Relaxed point defects in MgGeO3 (Cmcm)

Each is one defect in a periodic cell, named by the atoms that it adds and removes. Nearby atoms may have rearranged, and its site needn't be the most stable one. Unless it was free, the lattice is the bulk crystal's, which may come from another functional.

O in place of one Mg atom (Ge24Mg23O73, charge -3, atomic moments summing to 0.9 μB), loosely relaxed in r2SCAN:
120
Lattice="8.4284 0 -6.9308 8.4284 0 6.9308 0 -9.3411 -6.9308" pbc="T T T"
O 8.429 -7.726 -12.134
O 6.775 -8.097 -10.715
O 10.082 -8.097 -10.715
Ge 8.428 -9.006 -10.625
O 8.428 -5.838 -9.89
O 2.839 -8.586 -8.699
O 14.016 -8.586 -8.7
O 8.428 -8.514 -8.746
Mg 4.213 -7.119 -8.668
Mg 6.997 -7.103 -8.725
Mg 9.859 -7.104 -8.726
Mg 12.642 -7.119 -8.668
O 5.587 -8.586 -8.633
O 11.269 -8.586 -8.633
O 7.032 -3.857 -8.645
Mg 8.428 -2.33 -8.413
O 5.606 -5.907 -7.354
O 11.25 -5.907 -7.354
O 8.428 -5.9 -7.318
Ge 7.016 -4.679 -6.932
Ge 9.84 -4.679 -6.932
O 1.65 -8.098 -6.617
O 15.205 -8.098 -6.618
O 4.274 -8.144 -6.512
O 7.052 -8.109 -6.525
O 9.804 -8.11 -6.525
O 12.582 -8.144 -6.512
O 5.604 -3.463 -6.498
O 11.252 -3.463 -6.498
O 8.428 -3.447 -6.489
Mg 2.543 -6.895 -5.202
Mg 5.532 -6.931 -5.2
Mg 8.428 -6.928 -5.2
Mg 11.324 -6.931 -5.2
Mg 14.313 -6.895 -5.203
O 4.158 -5.474 -5.2
O 6.995 -5.475 -5.199
O 9.861 -5.475 -5.199
O 12.698 -5.475 -5.2
Mg 7.003 -2.207 -5.194
Mg 9.854 -2.208 -5.195
O 8.429 -0.803 -5.196
O 4.275 -8.144 -3.889
O 7.051 -8.109 -3.878
O 9.805 -8.11 -3.878
O 12.582 -8.143 -3.889
O 5.603 -3.464 -3.902
O 11.252 -3.464 -3.902
O 2.815 -3.407 -3.867
O 8.428 -3.447 -3.91
O 14.041 -3.407 -3.867
Ge 4.19 -4.675 -3.47
Ge 7.016 -4.68 -3.466
Ge 9.84 -4.68 -3.466
Ge 12.665 -4.676 -3.47
Ge 1.37 -4.647 -3.478
Ge 15.486 -4.647 -3.478
Ge 5.563 -0.061 -3.44
Ge 11.293 -0.061 -3.44
O 8.428 -5.901 -3.08
O 6.979 -1.246 -3.085
O 9.876 -1.246 -3.084
O 2.796 -5.87 -3.024
O 5.606 -5.908 -3.045
O 11.25 -5.908 -3.045
O 14.059 -5.87 -3.024
O 4.167 -1.271 -3.04
O 12.689 -1.271 -3.04
Mg 8.428 -2.327 -1.993
O 7.032 -3.858 -1.754
O 9.823 -3.858 -1.754
Mg 2.8 -2.429 -1.763
Mg 14.055 -2.429 -1.763
O 8.428 -8.512 -1.657
Mg 6.998 -7.103 -1.67
Mg 9.858 -7.103 -1.669
O 1.395 -3.857 -1.715
O 4.214 -3.885 -1.735
O 12.641 -3.886 -1.735
Mg 5.628 -2.428 -1.709
Mg 11.227 -2.428 -1.709
O 8.428 -5.837 -0.508
O 5.631 -5.87 -0.444
O 11.224 -5.87 -0.444
O 4.259 -1.271 -0.431
O 12.598 -1.271 -0.431
O 1.439 -1.24 -0.383
O 7.038 -1.218 -0.448
O 9.818 -1.218 -0.448
O 15.418 -1.239 -0.382
Ge 4.237 -4.675 0
Ge 12.618 -4.675 0.001
Ge 7.056 -4.647 0.01
Ge 9.799 -4.646 0.01
Ge 2.863 -0.061 -0.03
Ge 13.993 -0.061 -0.03
Ge 5.645 -0.004 0.004
Ge 8.428 -0.001 -0.041
Ge 11.211 -0.004 0.004
Ge 8.427 -9.019 0.219
O 5.612 -3.407 0.398
O 8.428 -3.385 0.413
O 11.244 -3.406 0.398
O 7.001 -5.296 1.731
O 9.855 -5.296 1.732
Mg 4.252 -2.27 1.731
Mg 7.056 -2.265 1.731
Mg 9.801 -2.265 1.732
Mg 12.605 -2.269 1.731
O 2.871 -0.815 1.73
O 5.658 -0.809 1.73
O 8.428 -0.775 1.731
O 11.198 -0.809 1.73
O 13.986 -0.815 1.73
O 8.428 -3.384 3.05
Ge 5.646 -0.004 3.456
Ge 8.428 0.001 3.502
Ge 11.211 -0.004 3.456
O 7.038 -1.218 3.91
O 9.818 -1.218 3.909

O in place of one Mg atom (Ge24Mg23O73, charge +1, atomic moments summing to 0.9 μB), loosely relaxed in r2SCAN:
120
Lattice="8.4284 0 -6.9308 8.4284 0 6.9308 0 -9.3411 -6.9308" pbc="T T T"
O 6.952 -8.105 -10.779
O 9.898 -8.103 -10.779
Ge 8.426 -9.225 -10.456
O 8.425 -5.828 -9.802
O 2.821 -8.587 -8.677
O 8.425 -8.56 -8.674
O 14.03 -8.587 -8.678
Mg 4.212 -7.136 -8.669
Mg 12.639 -7.136 -8.658
O 5.602 -8.587 -8.649
O 11.249 -8.587 -8.649
Mg 7.006 -7.145 -8.619
Mg 9.845 -7.145 -8.621
O 7.022 -3.81 -8.575
O 9.827 -3.81 -8.575
Mg 8.425 -2.321 -8.473
O 5.601 -5.9 -7.35
O 8.424 -5.881 -7.334
O 11.249 -5.901 -7.349
Ge 7.007 -4.667 -6.883
Ge 9.842 -4.668 -6.883
Ge 12.658 -4.685 -6.924
O 1.47 -8.103 -6.548
O 4.224 -8.121 -6.517
O 7.03 -8.127 -6.517
O 9.822 -8.127 -6.517
O 12.627 -8.121 -6.518
O 15.381 -8.104 -6.549
O 5.582 -3.459 -6.48
O 11.267 -3.459 -6.481
O 8.425 -3.444 -6.465
Mg 2.641 -6.996 -5.199
Mg 8.425 -6.975 -5.2
Mg 14.209 -6.998 -5.199
Mg 5.542 -6.948 -5.197
Mg 11.307 -6.949 -5.197
O 4.104 -5.499 -5.198
O 7 -5.502 -5.197
O 9.85 -5.502 -5.197
O 12.746 -5.499 -5.198
Mg 7.034 -2.183 -5.198
Mg 9.818 -2.183 -5.198
O 8.426 -0.718 -5.198
O 4.224 -8.121 -3.879
O 7.03 -8.126 -3.88
O 9.822 -8.127 -3.879
O 12.627 -8.121 -3.878
O 2.762 -3.472 -3.898
O 5.582 -3.459 -3.916
O 11.267 -3.459 -3.915
O 14.088 -3.472 -3.898
O 8.425 -3.443 -3.931
Ge 4.191 -4.686 -3.47
Ge 7.007 -4.666 -3.513
Ge 9.842 -4.667 -3.512
Ge 12.658 -4.686 -3.471
Ge 5.609 -0.008 -3.462
Ge 11.241 -0.007 -3.463
Ge 1.396 -4.602 -3.291
Ge 15.453 -4.602 -3.291
O 8.424 -5.88 -3.059
O 7.03 -1.225 -3.082
O 9.821 -1.226 -3.081
O 2.747 -5.88 -3.036
O 5.601 -5.9 -3.046
O 11.248 -5.901 -3.046
O 14.103 -5.881 -3.036
O 4.208 -1.258 -3.048
O 12.643 -1.259 -3.05
Mg 8.425 -2.321 -1.924
Mg 7.005 -7.146 -1.779
Mg 9.846 -7.146 -1.776
O 7.022 -3.81 -1.82
O 9.826 -3.81 -1.82
Mg 5.596 -2.382 -1.798
Mg 11.252 -2.383 -1.8
O 8.425 -8.56 -1.723
O 4.21 -3.887 -1.732
O 12.639 -3.887 -1.733
Mg 2.824 -2.383 -1.665
Mg 14.025 -2.382 -1.667
O 8.425 -5.828 -0.595
O 5.674 -5.881 -0.429
O 11.175 -5.88 -0.429
O 4.215 -1.258 -0.415
O 12.636 -1.258 -0.417
O 1.392 -1.225 -0.384
O 7.019 -1.247 -0.435
O 9.832 -1.247 -0.435
O 15.459 -1.225 -0.384
Ge 7.024 -4.602 -0.174
Ge 9.825 -4.601 -0.174
Ge 12.62 -4.686 0.006
Ge 2.813 -0.007 -0.002
Ge 5.619 -0.018 0.005
Ge 8.425 -0.031 -0.01
Ge 11.232 -0.019 0.004
Ge 14.038 -0.008 -0.003
Ge 8.426 -9.224 0.06
O 5.659 -3.472 0.433
O 8.425 -3.472 0.4
O 11.191 -3.472 0.433
O 8.424 -6.26 1.731
O 7.219 -5.451 1.732
O 9.632 -5.45 1.733
Mg 7.018 -2.26 1.732
Mg 9.834 -2.26 1.733
Mg 4.198 -2.241 1.735
Mg 12.655 -2.243 1.733
O 2.824 -0.782 1.733
O 5.622 -0.805 1.732
O 8.426 -0.812 1.733
O 11.231 -0.806 1.733
O 14.026 -0.782 1.733
O 8.425 -3.471 3.066
Ge 5.619 -0.018 3.46
Ge 8.425 -0.03 3.475
Ge 11.232 -0.02 3.461
O 7.019 -1.247 3.901
O 9.832 -1.247 3.9

O in place of one Ge atom (Ge23Mg24O73, charge +2, atomic moments summing to 3.5 μB), loosely relaxed in r2SCAN:
120
Lattice="8.4284 0 -6.9308 8.4284 0 6.9308 0 -9.3411 -6.9308" pbc="T T T"
O 7.006 -8.156 -10.888
O 9.814 -8.153 -10.91
Ge 8.381 -9.321 -10.345
O 8.425 -5.897 -9.937
O 11.183 -8.555 -8.701
O 5.628 -8.534 -8.673
O 8.405 -8.51 -8.678
Mg 12.591 -7.09 -8.706
O 14.038 -8.509 -8.617
Mg 4.188 -7.108 -8.578
Mg 9.806 -7.054 -8.594
Mg 7.007 -7.035 -8.575
Mg 8.486 -2.428 -8.599
O 11.236 -5.909 -7.36
O 5.636 -5.877 -7.344
O 8.421 -5.885 -7.336
Ge 13.961 -9.241 -6.867
Ge 9.839 -4.675 -6.95
Ge 7.031 -4.621 -6.924
O 4.284 -8.12 -6.511
O 7.048 -8.11 -6.502
O 9.791 -8.123 -6.509
O 12.506 -8.111 -6.506
O 11.259 -3.462 -6.496
O 5.643 -3.388 -6.523
O 8.451 -3.401 -6.533
O 1.635 -8.053 -6.261
O 15.119 -7.891 -6.254
Mg 9.872 -2.279 -5.407
Mg 5.623 -6.899 -5.276
Mg 11.252 -6.908 -5.272
Mg 8.427 -6.899 -5.201
O 9.836 -5.45 -5.212
O 4.231 -5.428 -5.213
O 7.028 -5.437 -5.207
O 12.647 -5.45 -5.206
O 5.632 -0.791 -5.198
O 11.27 -0.829 -5.176
Mg 2.843 -6.863 -5.1
Mg 7.019 -2.271 -4.998
O 8.505 -0.935 -4.997
Mg 14.04 -6.841 -4.92
O 4.211 -8.119 -3.877
O 7.035 -8.126 -3.863
O 12.603 -8.122 -3.861
O 8.41 -3.457 -3.87
O 2.8 -3.443 -3.885
O 5.617 -3.432 -3.879
O 11.239 -3.432 -3.876
O 14.043 -3.441 -3.881
O 9.765 -8.129 -3.833
Ge 5.61 -9.332 -3.452
Ge 11.193 -9.336 -3.453
Ge 1.391 -4.699 -3.475
Ge 4.218 -4.658 -3.481
Ge 7.017 -4.677 -3.472
Ge 9.832 -4.656 -3.491
Ge 12.627 -4.674 -3.465
Ge 15.478 -4.66 -3.462
Ge 11.236 -0.012 -3.481
Ge 5.571 -0.021 -3.437
O 2.819 -5.917 -3.072
O 5.612 -5.91 -3.08
O 8.422 -5.926 -3.059
O 11.224 -5.91 -3.068
O 14.052 -5.894 -3.042
O 4.157 -1.218 -3.03
O 6.966 -1.232 -2.992
O 9.776 -1.226 -3.006
O 12.636 -1.223 -3.017
Mg 6.947 -7.007 -1.857
Mg 9.815 -7.032 -1.862
Mg 2.845 -2.462 -1.884
Mg 14.02 -2.451 -1.892
O 8.294 -8.6 -1.692
O 11.155 -8.538 -1.665
O 1.425 -3.91 -1.744
O 4.228 -3.906 -1.736
O 7.024 -3.926 -1.727
O 9.83 -3.92 -1.738
O 12.642 -3.894 -1.737
O 15.463 -3.852 -1.732
Mg 8.419 -2.478 -1.717
Mg 11.229 -2.463 -1.714
Mg 5.633 -2.444 -1.645
O 5.639 -5.92 -0.467
O 9.825 -1.235 -0.485
O 15.53 -1.019 -0.457
O 8.444 -5.984 -0.428
O 11.254 -5.903 -0.438
O 1.716 -1.45 -0.438
O 4.293 -1.222 -0.406
O 7.049 -1.24 -0.416
O 12.658 -1.208 -0.404
Ge 4.231 -4.691 -0.011
Ge 7.036 -4.709 0.006
Ge 9.848 -4.697 -0.006
Ge 12.659 -4.652 -0.007
Ge 2.86 -0.022 0.039
Ge 5.656 -0.004 0.014
Ge 8.422 -0.006 -0.017
Ge 11.192 -0.014 -0.011
O 5.635 -3.461 0.409
O 8.438 -3.473 0.392
O 11.241 -3.435 0.401
Mg 8.427 -6.97 1.482
Mg 12.638 -2.234 1.649
O 9.827 -5.459 1.723
O 7.044 -5.443 1.741
Mg 7.021 -2.295 1.666
O 8.435 -0.846 1.699
O 11.191 -0.801 1.739
Mg 4.246 -2.27 1.752
Mg 9.838 -2.319 1.763
O 5.648 -0.793 1.759
O 8.441 -3.438 3.033
Ge 8.394 -0.074 3.373
O 7.006 -1.228 3.923
O 9.783 -1.222 3.932
O 8.269 -0.157 6.373

O in place of one Ge atom (Ge23Mg24O73, charge -2), loosely relaxed in r2SCAN:
120
Lattice="8.4284 0 -6.9308 8.4284 0 6.9308 0 -9.3411 -6.9308" pbc="T T T"
O 6.995 -8.135 -10.765
O 9.804 -8.126 -10.804
O 8.449 -5.878 -9.907
O 8.406 -8.571 -8.673
O 5.593 -8.539 -8.656
O 11.199 -8.543 -8.667
O 13.979 -8.509 -8.666
Mg 7.007 -7.102 -8.696
Mg 9.792 -7.104 -8.742
Mg 12.578 -7.074 -8.728
O 7.081 -3.826 -8.654
Mg 4.17 -7.105 -8.603
O 11.258 -5.915 -7.357
O 5.655 -5.861 -7.35
O 8.44 -5.886 -7.325
Ge 5.599 -9.33 -6.918
Ge 11.194 -9.336 -6.936
Ge 9.871 -4.689 -6.935
Ge 4.257 -4.632 -6.93
Ge 7.056 -4.631 -6.922
Ge 13.991 -9.203 -6.839
O 4.248 -8.09 -6.528
O 7.024 -8.106 -6.526
O 9.783 -8.118 -6.499
O 12.512 -8.085 -6.488
O 1.593 -7.978 -6.536
O 5.657 -3.401 -6.489
O 8.474 -3.418 -6.52
O 15.178 -7.907 -6.448
O 11.296 -3.514 -6.449
Mg 9.769 -2.108 -5.501
Mg 2.815 -6.944 -5.264
Mg 5.628 -6.911 -5.235
Mg 8.441 -6.913 -5.205
Mg 11.282 -6.918 -5.208
O 1.41 -5.482 -5.207
O 7.042 -5.453 -5.189
O 9.858 -5.473 -5.19
O 12.695 -5.477 -5.183
O 4.229 -5.445 -5.205
O 5.594 -0.782 -5.17
O 11.235 -0.774 -5.177
O 8.38 -0.848 -5.078
Mg 14.12 -6.9 -5.035
Mg 7.02 -2.219 -4.937
O 4.173 -8.1 -3.892
O 7 -8.115 -3.937
O 9.763 -8.121 -3.866
O 12.622 -8.112 -3.881
O 5.647 -3.459 -3.869
O 11.27 -3.456 -3.854
O 2.822 -3.441 -3.888
O 14.076 -3.441 -3.871
O 8.423 -3.483 -3.843
Ge 5.579 -9.301 -3.463
Ge 11.199 -9.338 -3.463
Ge 1.419 -4.693 -3.481
Ge 4.234 -4.656 -3.472
Ge 9.856 -4.683 -3.455
Ge 12.66 -4.672 -3.457
Ge 15.505 -4.662 -3.453
Ge 8.415 -0.053 -3.483
Ge 11.197 -0.011 -3.463
Ge 7.043 -4.719 -3.423
Ge 5.59 -0.01 -3.429
O 2.83 -5.9 -3.051
O 5.612 -5.91 -3.045
O 8.453 -5.932 -3.017
O 11.271 -5.908 -3.041
O 14.084 -5.888 -3.031
O 6.945 -1.271 -2.961
O 4.164 -1.226 -3.035
O 9.859 -1.246 -2.951
O 12.639 -1.219 -3.025
Mg 14.077 -2.4 -1.881
O 8.226 -8.66 -1.768
O 11.202 -8.559 -1.759
Mg 2.885 -2.419 -1.773
Mg 8.456 -2.439 -1.756
Mg 11.25 -2.411 -1.769
O 1.462 -3.907 -1.735
O 4.245 -3.876 -1.726
O 7.048 -3.898 -1.694
O 9.857 -3.897 -1.711
O 12.684 -3.852 -1.726
Mg 0.167 -2.369 -1.62
Mg 5.657 -2.415 -1.631
Mg 9.783 -7.17 -1.534
Mg 6.916 -7.092 -1.458
O 15.248 -1.133 -0.559
O 5.619 -5.832 -0.453
O 1.739 -1.456 -0.474
O 8.437 -5.933 -0.412
O 11.295 -5.845 -0.44
O 4.291 -1.229 -0.402
O 7.024 -1.236 -0.398
O 9.816 -1.241 -0.399
O 12.623 -1.189 -0.381
Ge 4.24 -4.682 0.012
Ge 7.044 -4.665 0.048
Ge 9.866 -4.673 0.021
Ge 2.716 -0.01 -0.007
Ge 8.406 -0.003 -0.029
O 8.459 -3.453 0.427
O 11.262 -3.418 0.433
O 5.646 -3.427 0.452
Mg 8.441 -7.255 1.395
Mg 12.627 -2.211 1.645
Mg 9.819 -2.265 1.737
Mg 4.172 -2.231 1.692
Mg 6.976 -2.247 1.737
O 5.597 -0.773 1.75
O 8.402 -0.825 1.689
O 11.195 -0.783 1.746
O 7.081 -5.458 1.753
O 8.464 -3.442 3.033
Ge 8.376 -0.037 3.354
O 6.982 -1.224 3.838
O 9.77 -1.219 3.865
O 8.138 -0.452 6.126

O in place of one Ge atom (Ge23Mg24O73, charge -4), loosely relaxed in r2SCAN:
120
Lattice="8.4284 0 -6.9308 8.4284 0 6.9308 0 -9.3411 -6.9308" pbc="T T T"
O 7.058 -8.21 -10.827
O 9.796 -8.209 -10.827
O 8.427 -5.946 -9.95
O 5.648 -8.546 -8.682
O 11.205 -8.546 -8.683
Mg 4.232 -7.098 -8.653
Mg 7.032 -7.09 -8.704
Mg 9.821 -7.089 -8.699
Mg 12.621 -7.098 -8.657
O 7.011 -3.997 -8.7
O 9.845 -3.998 -8.701
O 8.427 -8.55 -8.634
O 5.621 -5.931 -7.382
O 11.236 -5.93 -7.381
O 8.428 -5.941 -7.347
Ge 7.038 -4.685 -6.994
Ge 9.819 -4.683 -6.994
Ge 2.8 -9.309 -6.927
Ge 5.65 -9.334 -6.93
Ge 11.204 -9.336 -6.933
Ge 14.051 -9.312 -6.923
O 1.767 -7.862 -6.562
O 4.321 -8.105 -6.519
O 7.049 -8.102 -6.521
O 9.806 -8.102 -6.521
O 12.533 -8.107 -6.519
O 15.089 -7.87 -6.55
O 5.601 -3.515 -6.488
O 8.428 -3.462 -6.503
O 11.256 -3.517 -6.484
O 8.461 -0.087 -6.001
Mg 6.936 -2.299 -5.44
Mg 9.91 -2.292 -5.445
Mg 5.614 -6.914 -5.239
Mg 8.428 -6.889 -5.188
Mg 11.243 -6.915 -5.241
O 4.192 -5.467 -5.226
O 7.018 -5.456 -5.23
O 9.839 -5.456 -5.23
O 12.665 -5.468 -5.226
O 5.605 -0.807 -5.168
O 11.245 -0.806 -5.171
Mg 2.793 -6.935 -5.128
Mg 14.065 -6.934 -5.12
O 8.416 -1.09 -4.954
O 6.99 -8.069 -3.96
O 9.863 -8.068 -3.96
O 4.173 -8.119 -3.909
O 12.682 -8.12 -3.91
O 8.427 -3.471 -3.867
O 2.777 -3.446 -3.911
O 5.607 -3.444 -3.907
O 11.249 -3.443 -3.905
O 14.079 -3.446 -3.91
Ge 5.609 -9.314 -3.478
Ge 8.426 -9.277 -3.506
Ge 11.245 -9.314 -3.48
Ge 1.365 -4.71 -3.491
Ge 4.205 -4.665 -3.495
Ge 7.023 -4.676 -3.475
Ge 9.833 -4.675 -3.477
Ge 12.652 -4.664 -3.495
Ge 15.49 -4.708 -3.49
Ge 5.627 -0.046 -3.456
Ge 11.226 -0.044 -3.458
Ge 8.427 -0.069 -3.354
O 2.81 -5.934 -3.09
O 5.596 -5.893 -3.086
O 8.429 -5.905 -3.067
O 11.26 -5.892 -3.086
O 14.046 -5.934 -3.089
O 4.195 -1.237 -3.033
O 12.657 -1.235 -3.035
O 6.989 -1.261 -2.904
O 9.865 -1.261 -2.907
Mg 2.641 -2.448 -1.904
Mg 14.216 -2.445 -1.892
O 5.564 -8.542 -1.778
O 8.427 -8.533 -1.827
O 11.29 -8.542 -1.782
O 4.162 -3.856 -1.765
O 12.694 -3.855 -1.766
O 7.001 -3.894 -1.73
O 9.854 -3.894 -1.731
Mg 8.427 -2.469 -1.688
Mg 5.573 -2.417 -1.696
Mg 11.282 -2.417 -1.704
Mg 7.014 -7.176 -1.568
Mg 9.841 -7.172 -1.58
O 5.569 -5.82 -0.52
O 11.288 -5.816 -0.521
O 1.782 -1.396 -0.461
O 8.426 -5.928 -0.449
O 15.083 -1.39 -0.449
O 4.329 -1.215 -0.391
O 7.059 -1.237 -0.371
O 9.794 -1.237 -0.372
O 12.527 -1.217 -0.393
Ge 4.202 -4.672 -0.034
Ge 7.01 -4.689 0.009
Ge 9.845 -4.689 0.008
Ge 12.655 -4.67 -0.034
Ge 8.427 0.001 0.024
O 8.428 -3.46 0.377
O 5.612 -3.433 0.417
O 11.244 -3.433 0.418
Mg 8.429 -7.414 1.303
Mg 4.241 -2.218 1.634
Mg 12.609 -2.22 1.637
O 7.037 -5.491 1.706
O 9.82 -5.491 1.706
O 5.639 -0.782 1.749
O 8.426 -0.777 1.744
O 11.214 -0.783 1.747
Mg 7.034 -2.24 1.811
Mg 9.818 -2.24 1.811
O 8.428 -3.497 2.94
O 7.016 -1.163 3.861
O 9.836 -1.162 3.857
Mg 8.431 -0.901 6.034

O in place of one Ge atom (Ge23Mg24O73, charge +1, atomic moments summing to 2.6 μB), loosely relaxed in r2SCAN:
120
Lattice="8.4284 0 -6.9308 8.4284 0 6.9308 0 -9.3411 -6.9308" pbc="T T T"
O 7.012 -8.164 -10.891
O 9.803 -8.121 -10.789
Ge 11.218 -9.333 -10.406
Ge 8.399 -9.306 -10.331
O 8.429 -5.894 -9.939
Mg 9.803 -7.087 -8.755
O 11.191 -8.57 -8.67
O 5.633 -8.525 -8.677
Mg 12.584 -7.094 -8.675
O 8.379 -8.516 -8.648
O 14.032 -8.502 -8.612
Mg 4.182 -7.101 -8.638
Mg 8.501 -2.432 -8.597
Mg 7.003 -7.03 -8.533
O 5.644 -5.865 -7.354
O 11.248 -5.91 -7.362
O 8.42 -5.888 -7.34
Ge 9.841 -4.695 -6.954
Ge 2.793 -9.316 -6.887
Ge 5.618 -9.333 -6.919
Ge 8.406 -9.339 -6.931
Ge 13.957 -9.244 -6.861
Ge 7.039 -4.62 -6.922
O 4.272 -8.09 -6.514
O 7.024 -8.107 -6.487
O 9.784 -8.125 -6.48
O 12.505 -8.102 -6.499
O 1.604 -8.002 -6.485
O 11.254 -3.469 -6.481
O 5.649 -3.389 -6.514
O 8.457 -3.41 -6.536
O 15.136 -7.928 -6.24
Mg 5.614 -6.894 -5.27
Mg 11.261 -6.906 -5.261
Mg 9.88 -2.304 -5.344
Mg 2.819 -6.911 -5.209
Mg 8.435 -6.905 -5.189
O 9.842 -5.457 -5.204
O 4.221 -5.427 -5.217
O 7.031 -5.437 -5.206
O 12.661 -5.442 -5.21
O 5.633 -0.8 -5.189
O 11.252 -0.803 -5.164
Mg 7.014 -2.273 -4.992
O 8.507 -0.932 -5.004
Mg 14.067 -6.838 -4.927
O 4.203 -8.109 -3.872
O 7.022 -8.116 -3.856
O 12.633 -8.118 -3.886
O 8.425 -3.468 -3.872
O 2.805 -3.44 -3.889
O 5.624 -3.44 -3.888
O 11.23 -3.433 -3.88
O 14.055 -3.433 -3.888
O 9.757 -8.138 -3.83
Ge 5.597 -9.327 -3.453
Ge 11.201 -9.329 -3.456
Ge 1.398 -4.7 -3.486
Ge 4.219 -4.668 -3.486
Ge 7.025 -4.674 -3.469
Ge 9.839 -4.703 -3.457
Ge 12.634 -4.66 -3.47
Ge 15.488 -4.665 -3.47
Ge 5.579 -0.027 -3.438
O 2.82 -5.913 -3.071
O 5.614 -5.907 -3.077
O 11.258 -5.906 -3.063
O 8.415 -5.928 -3.042
O 14.063 -5.89 -3.046
O 4.173 -1.232 -3.043
O 6.981 -1.23 -2.993
O 9.777 -1.232 -3.002
O 12.631 -1.221 -3.017
Mg 6.951 -7.014 -1.905
Mg 2.839 -2.45 -1.91
Mg 14.045 -2.436 -1.914
O 8.257 -8.65 -1.698
O 11.219 -8.579 -1.731
O 1.432 -3.92 -1.748
O 4.225 -3.897 -1.74
O 7.024 -3.911 -1.727
O 9.839 -3.9 -1.734
O 12.664 -3.867 -1.744
O 15.474 -3.849 -1.738
Mg 8.421 -2.461 -1.729
Mg 11.248 -2.439 -1.731
Mg 5.625 -2.431 -1.625
Mg 9.813 -7.181 -1.486
O 5.643 -5.902 -0.474
O 11.284 -5.847 -0.454
O 9.81 -1.229 -0.455
O 15.437 -1.068 -0.482
O 8.439 -5.951 -0.424
O 1.744 -1.489 -0.428
O 4.277 -1.215 -0.391
O 7.028 -1.23 -0.409
O 12.644 -1.206 -0.392
Ge 4.237 -4.687 -0.016
Ge 7.042 -4.701 0.007
Ge 9.861 -4.667 -0.005
Ge 12.669 -4.634 -0.013
Ge 11.185 -0.003 0.001
O 5.634 -3.451 0.412
O 8.442 -3.457 0.397
O 11.249 -3.41 0.413
Mg 8.488 -7.054 1.433
O 9.829 -5.468 1.711
O 7.069 -5.448 1.737
Mg 7.008 -2.28 1.68
Mg 9.827 -2.297 1.73
Mg 4.232 -2.234 1.728
Mg 12.631 -2.228 1.658
O 8.42 -0.839 1.706
O 11.191 -0.797 1.749
O 5.638 -0.779 1.761
O 8.449 -3.435 3.03
Ge 8.395 -0.068 3.385
O 6.998 -1.23 3.908
O 9.781 -1.227 3.941
O 8.229 -0.268 6.313

O in place of one Ge atom (Ge23Mg24O73, charge -1, atomic moments summing to 0.9 μB), loosely relaxed in r2SCAN:
120
Lattice="8.4284 0 -6.9308 8.4284 0 6.9308 0 -9.3411 -6.9308" pbc="T T T"
O 6.996 -8.127 -10.774
O 9.804 -8.121 -10.81
Ge 11.206 -9.338 -10.401
O 8.442 -5.883 -9.912
O 8.405 -8.553 -8.66
O 5.598 -8.543 -8.658
O 11.199 -8.548 -8.672
O 13.988 -8.52 -8.665
Mg 7.003 -7.09 -8.673
Mg 9.797 -7.095 -8.722
Mg 12.588 -7.079 -8.72
O 7.068 -3.839 -8.656
Mg 4.172 -7.105 -8.615
Mg 8.558 -2.396 -8.587
O 11.25 -5.907 -7.357
O 5.651 -5.863 -7.35
O 8.435 -5.889 -7.325
Ge 2.746 -9.329 -6.919
Ge 5.601 -9.331 -6.917
Ge 11.205 -9.334 -6.936
Ge 9.858 -4.69 -6.937
Ge 4.249 -4.637 -6.932
Ge 7.05 -4.633 -6.919
Ge 14.001 -9.201 -6.843
O 4.251 -8.09 -6.52
O 7.022 -8.108 -6.513
O 9.79 -8.121 -6.494
O 12.52 -8.082 -6.49
O 1.583 -7.991 -6.528
O 11.277 -3.492 -6.454
O 5.655 -3.4 -6.492
O 8.467 -3.413 -6.52
O 15.199 -7.916 -6.44
Mg 9.811 -2.175 -5.45
Mg 2.816 -6.93 -5.253
Mg 5.627 -6.905 -5.233
Mg 8.437 -6.91 -5.2
Mg 11.275 -6.911 -5.21
O 1.402 -5.479 -5.21
O 9.851 -5.467 -5.192
O 12.683 -5.461 -5.19
O 4.226 -5.439 -5.207
O 7.039 -5.448 -5.188
O 5.611 -0.783 -5.174
O 11.236 -0.783 -5.173
O 8.409 -0.875 -5.064
Mg 14.109 -6.89 -5.042
Mg 7.005 -2.252 -4.97
O 4.184 -8.099 -3.891
O 7.009 -8.119 -3.915
O 9.763 -8.128 -3.856
O 12.623 -8.111 -3.883
O 5.637 -3.455 -3.865
O 8.42 -3.477 -3.851
O 2.815 -3.443 -3.889
O 11.259 -3.449 -3.858
O 14.07 -3.44 -3.875
Ge 5.584 -9.309 -3.459
Ge 11.206 -9.336 -3.464
Ge 1.411 -4.7 -3.482
Ge 4.229 -4.662 -3.473
Ge 9.85 -4.685 -3.455
Ge 12.654 -4.67 -3.459
Ge 15.497 -4.668 -3.456
Ge 8.401 -0.001 -3.458
Ge 7.035 -4.716 -3.426
Ge 5.591 -0.005 -3.435
O 2.825 -5.904 -3.054
O 5.61 -5.914 -3.045
O 8.445 -5.934 -3.016
O 11.265 -5.909 -3.045
O 14.074 -5.891 -3.035
O 6.971 -1.255 -2.983
O 4.176 -1.229 -3.042
O 9.819 -1.23 -2.982
O 12.628 -1.222 -3.025
Mg 14.068 -2.408 -1.867
O 8.241 -8.675 -1.753
O 11.205 -8.571 -1.753
Mg 2.872 -2.429 -1.829
Mg 8.447 -2.443 -1.75
Mg 11.25 -2.422 -1.754
O 1.454 -3.908 -1.736
O 4.235 -3.879 -1.727
O 7.042 -3.898 -1.702
O 9.851 -3.896 -1.719
O 12.677 -3.859 -1.727
Mg 9.792 -7.167 -1.55
Mg 5.647 -2.423 -1.641
Mg 6.927 -7.091 -1.495
O 5.615 -5.84 -0.45
O 1.744 -1.467 -0.452
O 15.295 -1.134 -0.538
O 8.436 -5.928 -0.421
O 11.287 -5.849 -0.442
O 4.272 -1.225 -0.401
O 7.022 -1.232 -0.411
O 9.825 -1.233 -0.432
O 12.641 -1.189 -0.384
Ge 4.235 -4.677 0.005
Ge 7.041 -4.666 0.038
Ge 9.86 -4.672 0.011
Ge 8.408 -0.001 -0.022
O 5.64 -3.427 0.445
O 8.455 -3.448 0.422
O 11.257 -3.418 0.429
Mg 8.447 -7.17 1.402
O 7.078 -5.454 1.747
Mg 6.987 -2.252 1.737
Mg 9.823 -2.277 1.739
Mg 4.192 -2.232 1.717
Mg 12.63 -2.212 1.655
O 8.413 -0.83 1.69
O 11.195 -0.786 1.744
O 5.607 -0.776 1.752
O 8.459 -3.44 3.037
Ge 8.38 -0.047 3.358
O 6.989 -1.235 3.85
O 9.782 -1.224 3.881
O 8.174 -0.434 6.167
